Relaxed crystal structures

Ag4ZrSe4 (I-42m), relaxed in HSEsol:
{"group": "I-42m", "cell": {"a": 6.195, "c": 11.862}, "sites": [["Ag", "4c", 0, 0.5, 0], ["Ag", "4e", 0, 0, 0.2616], ["Zr", "2a", 0, 0, 0], ["Se", "8i", 0.2373, 0.2373, 0.1239]]}

Ag32Zr7SiSe32 (I-42m), relaxed in HSEsol:
{"group": "I-42m", "cell": {"a": 12.394, "c": 23.703}, "sites": [["Ag", "4e", 0, 0, 0.1304], ["Ag", "4e", 0, 0, 0.3588], ["Ag", "8f", 0.25, 0, 0], ["Ag", "8g", 0.2563, 0, 0.5], ["Ag", "8h", 0, 0.5, 0.1307], ["Ag", "8i", 0.2483, 0.2483, 0.1191], ["Ag", "8i", 0.2488, 0.2488, 0.3822], ["Ag", "16j", 0.0023, 0.2511, 0.7517], ["Zr", "2a", 0, 0, 0], ["Zr", "4c", 0, 0.5, 0], ["Zr", "8i", 0.2474, 0.2474, 0.251], ["Si", "2b", 0, 0, 0.5], ["Se", "8i", 0.1048, 0.1048, 0.4412], ["Se", "8i", 0.1188, 0.1188, 0.9382], ["Se", "8i", 0.13, 0.13, 0.1881], ["Se", "8i", 0.1346, 0.1346, 0.6893], ["Se", "16j", 0.1177, 0.3805, 0.0624], ["Se", "16j", 0.1288, 0.3656, 0.3131]]}

Ag32Zr7TiSe32 (I-42m), relaxed in HSEsol:
{"group": "I-42m", "cell": {"a": 12.338, "c": 23.778}, "sites": [["Ag", "4e", 0, 0, 0.1307], ["Ag", "4e", 0, 0, 0.3692], ["Ag", "8f", 0.2499, 0, 0], ["Ag", "8g", 0.2496, 0, 0.5], ["Ag", "8h", 0, 0.5, 0.1305], ["Ag", "8i", 0.2464, 0.2464, 0.3822], ["Ag", "8i", 0.2482, 0.2482, 0.6196], ["Ag", "16j", 0.0003, 0.2508, 0.7512], ["Zr", "2a", 0, 0, 0], ["Zr", "4c", 0, 0.5, 0], ["Zr", "8i", 0.2498, 0.2498, 0.2504], ["Ti", "2b", 0, 0, 0.5], ["Se", "8i", 0.1134, 0.1134, 0.4405], ["Se", "8i", 0.1191, 0.1191, 0.9379], ["Se", "8i", 0.1305, 0.1305, 0.6892], ["Se", "8i", 0.1319, 0.1319, 0.1875], ["Se", "16j", 0.1189, 0.3809, 0.5619], ["Se", "16j", 0.1303, 0.3674, 0.3127]]}

Ag32Zr8OSe31 (Cm), relaxed in HSEsol:
{"group": "Cm", "cell": {"a": 17.47, "b": 17.5, "c": 14.579, "beta": 125.86}, "sites": [["Ag", "2a", 0, 0, 0], ["Ag", "2a", 0.0001, 0, 0.5003], ["Ag", "2a", 0.1199, 0, 0.888], ["Ag", "2a", 0.247, 0, 0.4821], ["Ag", "2a", 0.4323, 0, 0.0013], ["Ag", "2a", 0.4902, 0, 0.4964], ["Ag", "2a", 0.7359, 0, 0.4732], ["Ag", "2a", 0.7393, 0, 0.9786], ["Ag", "4b", 0.2357, 0.3757, 0.7315], ["Ag", "4b", 0.2374, 0.1233, 0.2273], ["Ag", "4b", 0.2368, 0.1269, 0.7305], ["Ag", "4b", 0.2409, 0.375, 0.2343], ["Ag", "4b", 0.2481, 0.2462, 0.4998], ["Ag", "4b", 0.2529, 0.2515, 0.0017], ["Ag", "4b", 0.4789, 0.2482, 0.4748], ["Ag", "4b", 0.4865, 0.2512, 0.975], ["Ag", "4b", 0.4926, 0.3755, 0.7428], ["Ag", "4b", 0.4936, 0.1263, 0.7554], ["Ag", "4b", 0.494, 0.3754, 0.241], ["Ag", "4b", 0.4996, 0.1311, 0.2525], ["Zr", "2a", 0.3662, 0, 0.7467], ["Zr", "2a", 0.3686, 0, 0.225], ["Zr", "2a", 0.8629, 0, 0.7367], ["Zr", "2a", 0.8667, 0, 0.2389], ["Zr", "4b", 0.114, 0.2513, 0.7381], ["Zr", "4b", 0.1183, 0.2491, 0.2379], ["O", "2a", 0.4198, 0, 0.1446], ["Se", "2a", 0.1854, 0, 0.1025], ["Se", "2a", 0.1865, 0, 0.6114], ["Se", "2a", 0.4321, 0, 0.6304], ["Se", "2a", 0.6824, 0, 0.6085], ["Se", "2a", 0.6869, 0, 0.1139], ["Se", "2a", 0.9236, 0, 0.6147], ["Se", "2a", 0.9254, 0, 0.1151], ["Se", "4b", 0.1662, 0.2513, 0.6078], ["Se", "4b", 0.1718, 0.2504, 0.1094], ["Se", "4b", 0.1783, 0.3691, 0.8635], ["Se", "4b", 0.1798, 0.1291, 0.3598], ["Se", "4b", 0.1803, 0.1328, 0.8633], ["Se", "4b", 0.1821, 0.3671, 0.3645], ["Se", "4b", 0.4223, 0.3813, 0.8607], ["Se", "4b", 0.4226, 0.1159, 0.875], ["Se", "4b", 0.4236, 0.1177, 0.3587], ["Se", "4b", 0.4278, 0.3809, 0.3634], ["Se", "4b", 0.4352, 0.2489, 0.6218], ["Se", "4b", 0.4386, 0.2494, 0.1172]]}

Ag32Zr8TeSe31 (Cm), relaxed in HSEsol:
{"group": "Cm", "cell": {"a": 17.51, "b": 17.469, "c": 14.807, "beta": 126.15}, "sites": [["Ag", "2a", 0, 0, 0], ["Ag", "2a", 0.0007, 0, 0.498], ["Ag", "2a", 0.2374, 0, 0.4771], ["Ag", "2a", 0.2404, 0, 0.9739], ["Ag", "2a", 0.4842, 0, 0.4894], ["Ag", "2a", 0.5019, 0, 0.9988], ["Ag", "2a", 0.7403, 0, 0.9773], ["Ag", "2a", 0.7452, 0, 0.4772], ["Ag", "4b", 0.2414, 0.1244, 0.2328], ["Ag", "4b", 0.2453, 0.1252, 0.7385], ["Ag", "4b", 0.2453, 0.3747, 0.2376], ["Ag", "4b", 0.2491, 0.3735, 0.7412], ["Ag", "4b", 0.2508, 0.2494, 0.498], ["Ag", "4b", 0.2508, 0.2507, 0.999], ["Ag", "4b", 0.4887, 0.2496, 0.9772], ["Ag", "4b", 0.4906, 0.2487, 0.477], ["Ag", "4b", 0.4955, 0.375, 0.2388], ["Ag", "4b", 0.4957, 0.1245, 0.2378], ["Ag", "4b", 0.4955, 0.1249, 0.7391], ["Ag", "4b", 0.4959, 0.374, 0.738], ["Zr", "2a", 0.3677, 0, 0.2336], ["Zr", "2a", 0.3691, 0, 0.7386], ["Zr", "2a", 0.8702, 0, 0.2381], ["Zr", "2a", 0.8741, 0, 0.7403], ["Zr", "4b", 0.1197, 0.2498, 0.2372], ["Zr", "4b", 0.1203, 0.2504, 0.7376], ["Te", "2a", 0.6792, 0, 0.6054], ["Se", "2a", 0.1878, 0, 0.1088], ["Se", "2a", 0.1891, 0, 0.6155], ["Se", "2a", 0.4247, 0, 0.6149], ["Se", "2a", 0.4272, 0, 0.1129], ["Se", "2a", 0.6901, 0, 0.1143], ["Se", "2a", 0.9271, 0, 0.1148], ["Se", "2a", 0.9307, 0, 0.6166], ["Se", "4b", 0.1754, 0.2505, 0.1125], ["Se", "4b", 0.1775, 0.2496, 0.6143], ["Se", "4b", 0.1819, 0.1308, 0.3604], ["Se", "4b", 0.1822, 0.1321, 0.8618], ["Se", "4b", 0.182, 0.3683, 0.361], ["Se", "4b", 0.1823, 0.3688, 0.8616], ["Se", "4b", 0.4275, 0.1194, 0.3562], ["Se", "4b", 0.4317, 0.1188, 0.862], ["Se", "4b", 0.4318, 0.3811, 0.3617], ["Se", "4b", 0.4345, 0.3812, 0.8632], ["Se", "4b", 0.4395, 0.25, 0.1148], ["Se", "4b", 0.4401, 0.2493, 0.6138]]}

Ag32HfZr7Se32 (I-42m), relaxed in HSEsol:
{"group": "I-42m", "cell": {"a": 12.358, "c": 23.826}, "sites": [["Ag", "4e", 0, 0, 0.131], ["Ag", "4e", 0, 0, 0.3694], ["Ag", "8f", 0.2503, 0, 0], ["Ag", "8g", 0.25, 0, 0.5], ["Ag", "8h", 0, 0.5, 0.1306], ["Ag", "8i", 0.2499, 0.2499, 0.1194], ["Ag", "8i", 0.2499, 0.2499, 0.8807], ["Ag", "16j", 0.0001, 0.25, 0.2502], ["Hf", "2a", 0, 0, 0], ["Zr", "2b", 0, 0, 0.5], ["Zr", "4c", 0, 0.5, 0], ["Zr", "8i", 0.2499, 0.2499, 0.75], ["Se", "8i", 0.1179, 0.1179, 0.9383], ["Se", "8i", 0.1187, 0.1187, 0.4381], ["Se", "8i", 0.1314, 0.1314, 0.1882], ["Se", "8i", 0.1314, 0.1314, 0.688], ["Se", "16j", 0.1186, 0.3813, 0.562], ["Se", "16j", 0.1312, 0.3685, 0.812]]}

Ag32Zr8Se31S (Cm), relaxed in HSEsol:
{"group": "Cm", "cell": {"a": 17.444, "b": 17.471, "c": 14.746, "beta": 126.21}, "sites": [["Ag", "2a", 0, 0, 0], ["Ag", "2a", 0, 0, 0.5009], ["Ag", "2a", 0.2404, 0, 0.9797], ["Ag", "2a", 0.2441, 0, 0.4789], ["Ag", "2a", 0.4929, 0, 0.5067], ["Ag", "2a", 0.4981, 0, 0.9993], ["Ag", "2a", 0.7361, 0, 0.4775], ["Ag", "2a", 0.7382, 0, 0.9775], ["Ag", "4b", 0.2433, 0.375, 0.2383], ["Ag", "4b", 0.243, 0.375, 0.7382], ["Ag", "4b", 0.2441, 0.1244, 0.7386], ["Ag", "4b", 0.2443, 0.1253, 0.2393], ["Ag", "4b", 0.2492, 0.2494, 0], ["Ag", "4b", 0.2498, 0.2495, 0.5006], ["Ag", "4b", 0.4873, 0.2498, 0.9776], ["Ag", "4b", 0.4884, 0.2507, 0.4777], ["Ag", "4b", 0.4933, 0.3752, 0.7385], ["Ag", "4b", 0.4938, 0.123, 0.7354], ["Ag", "4b", 0.4938, 0.3751, 0.239], ["Ag", "4b", 0.4947, 0.1253, 0.2423], ["Zr", "2a", 0.3699, 0, 0.2416], ["Zr", "2a", 0.3698, 0, 0.7378], ["Zr", "2a", 0.8674, 0, 0.7384], ["Zr", "2a", 0.8686, 0, 0.2389], ["Zr", "4b", 0.1189, 0.2498, 0.2395], ["Zr", "4b", 0.1189, 0.2497, 0.7392], ["Se", "2a", 0.189, 0, 0.1159], ["Se", "2a", 0.189, 0, 0.613], ["Se", "2a", 0.4277, 0, 0.1183], ["Se", "2a", 0.6858, 0, 0.6145], ["Se", "2a", 0.6877, 0, 0.1147], ["Se", "2a", 0.924, 0, 0.614], ["Se", "2a", 0.9256, 0, 0.1149], ["Se", "4b", 0.175, 0.2499, 0.1147], ["Se", "4b", 0.1758, 0.2497, 0.6152], ["Se", "4b", 0.1809, 0.1309, 0.3633], ["Se", "4b", 0.1806, 0.1307, 0.8626], ["Se", "4b", 0.1815, 0.3683, 0.3638], ["Se", "4b", 0.1807, 0.3686, 0.863], ["Se", "4b", 0.4305, 0.3814, 0.3629], ["Se", "4b", 0.4301, 0.3813, 0.8625], ["Se", "4b", 0.4314, 0.1181, 0.3665], ["Se", "4b", 0.4314, 0.1188, 0.8617], ["Se", "4b", 0.4381, 0.2496, 0.1161], ["Se", "4b", 0.4382, 0.2497, 0.6151], ["S", "2a", 0.4249, 0, 0.6208]]}
